Relaxed surfaces of Ga4Co2Ni5Sb4 (R3m)

Miller indices refer to the conventional cell with roughly a = 4.0 Å, c = 49.4 Å. A slab's termination, or an adsorbate's site, needn't be the most stable one. Unless it was free, the lattice is the bulk crystal's, which may come from another functional.

A (0 1 -1 20) slab (16 Co, 32 Ga, 40 Ni and 32 Sb atoms), relaxed in RPBE with the first 80 atoms held:
120
Lattice="8.1422 0 0 0 28.8857 0 0 0 23.0737" pbc="T T F"
Sb 0 19.251 5.895
Sb 4.071 19.251 5.895
Ga 0 7.454 5.966
Ga 4.071 7.454 5.966
Sb 0 10.541 5.979
Sb 4.071 10.541 5.979
Co 2.036 6.118 6.323
Co 6.107 6.118 6.323
Ni 2.036 8.805 6.362
Ni 6.107 8.805 6.362
Ni 2.036 17.634 6.351
Ni 6.107 17.634 6.351
Ni 0 21.769 6.406
Ni 4.071 21.769 6.406
Ga 0 4.747 6.473
Ga 4.071 4.747 6.473
Sb 0 15.912 6.495
Sb 4.071 15.912 6.495
Ni 0 13.293 6.575
Ni 4.071 13.293 6.575
Sb 2.036 22.355 7.769
Sb 6.107 22.355 7.769
Ga 2.036 1.626 7.886
Ga 6.107 1.626 7.886
Sb 2.036 13.37 8.059
Sb 6.107 13.37 8.059
Ga 2.036 4.528 8.172
Ga 6.107 4.528 8.172
Co 0 8.883 8.163
Co 4.071 8.883 8.163
Co 0 0.331 8.338
Co 4.071 0.331 8.338
Ni 0 2.947 8.327
Ni 4.071 2.947 8.327
Ga 2.036 7.333 8.399
Ga 6.107 7.333 8.399
Ga 2.036 10.152 8.418
Ga 6.107 10.152 8.418
Ni 2.036 16.047 8.357
Ni 6.107 16.047 8.357
Ni 0 20.335 8.372
Ni 4.071 20.335 8.372
Ni 2.036 24.936 8.449
Ni 6.107 24.936 8.449
Ni 0 11.592 8.456
Ni 4.071 11.592 8.456
Sb 2.036 27.526 8.526
Sb 6.107 27.526 8.526
Sb 2.036 18.682 8.634
Sb 6.107 18.682 8.634
Sb 0 24.936 9.989
Sb 4.071 24.936 9.989
Sb 0 16.199 10.089
Sb 4.071 16.199 10.089
Co 2.036 3.115 10.209
Co 6.107 3.115 10.209
Ga 0 4.533 10.245
Ga 4.071 4.533 10.245
Ga 0 7.451 10.203
Ga 4.071 7.451 10.203
Co 2.036 11.763 10.233
Co 6.107 11.763 10.233
Ni 2.036 23.244 10.335
Ni 6.107 23.244 10.335
Ni 0 27.613 10.285
Ni 4.071 27.613 10.285
Ni 2.036 5.861 10.408
Ni 6.107 5.861 10.408
Ga 0 10.166 10.446
Ga 4.071 10.166 10.446
Ni 2.036 14.501 10.443
Ni 6.107 14.501 10.443
Ni 0 18.878 10.383
Ni 4.071 18.878 10.383
Ga 0 12.982 10.548
Ga 4.071 12.982 10.548
Sb 0 1.402 10.585
Sb 4.071 1.402 10.585
Sb 0 21.551 10.684
Sb 4.071 21.551 10.684
Sb 2.036 27.67 12.041
Sb 6.107 27.67 12.041
Ni 2.036 1.395 12.058
Ni 6.107 1.395 12.058
Co 0 5.957 12.214
Co 4.071 5.957 12.213
Ga 2.036 10.318 12.241
Ga 6.106 10.318 12.241
Ni 2.036 21.612 12.216
Ni 6.107 21.612 12.216
Co 0 14.701 12.305
Co 4.071 14.701 12.305
Sb 2.036 19.042 12.259
Sb 6.107 19.042 12.259
Ni 0 25.918 12.264
Ni 4.071 25.918 12.264
Ga 2.036 7.33 12.379
Ga 6.106 7.33 12.379
Ni 0 8.723 12.433
Ni 4.071 8.723 12.434
Ni 0 17.337 12.391
Ni 4.071 17.336 12.391
Ga 2.035 13.148 12.497
Ga 6.107 13.148 12.497
Sb 2.035 4.188 12.652
Sb 6.107 4.188 12.652
Ga 2.036 15.975 12.824
Ga 6.107 15.975 12.824
Sb 2.036 24.254 12.76
Sb 6.107 24.254 12.76
Co 2.035 8.916 14.225
Co 6.107 8.916 14.225
Ga 0 13.034 14.184
Ga 4.071 13.036 14.186
Ni 2.036 11.571 14.377
Ni 6.106 11.571 14.377
Sb 0 7.246 14.647
Sb 4.071 7.244 14.646
Ga 0 10.225 14.649
Ga 4.071 10.223 14.653
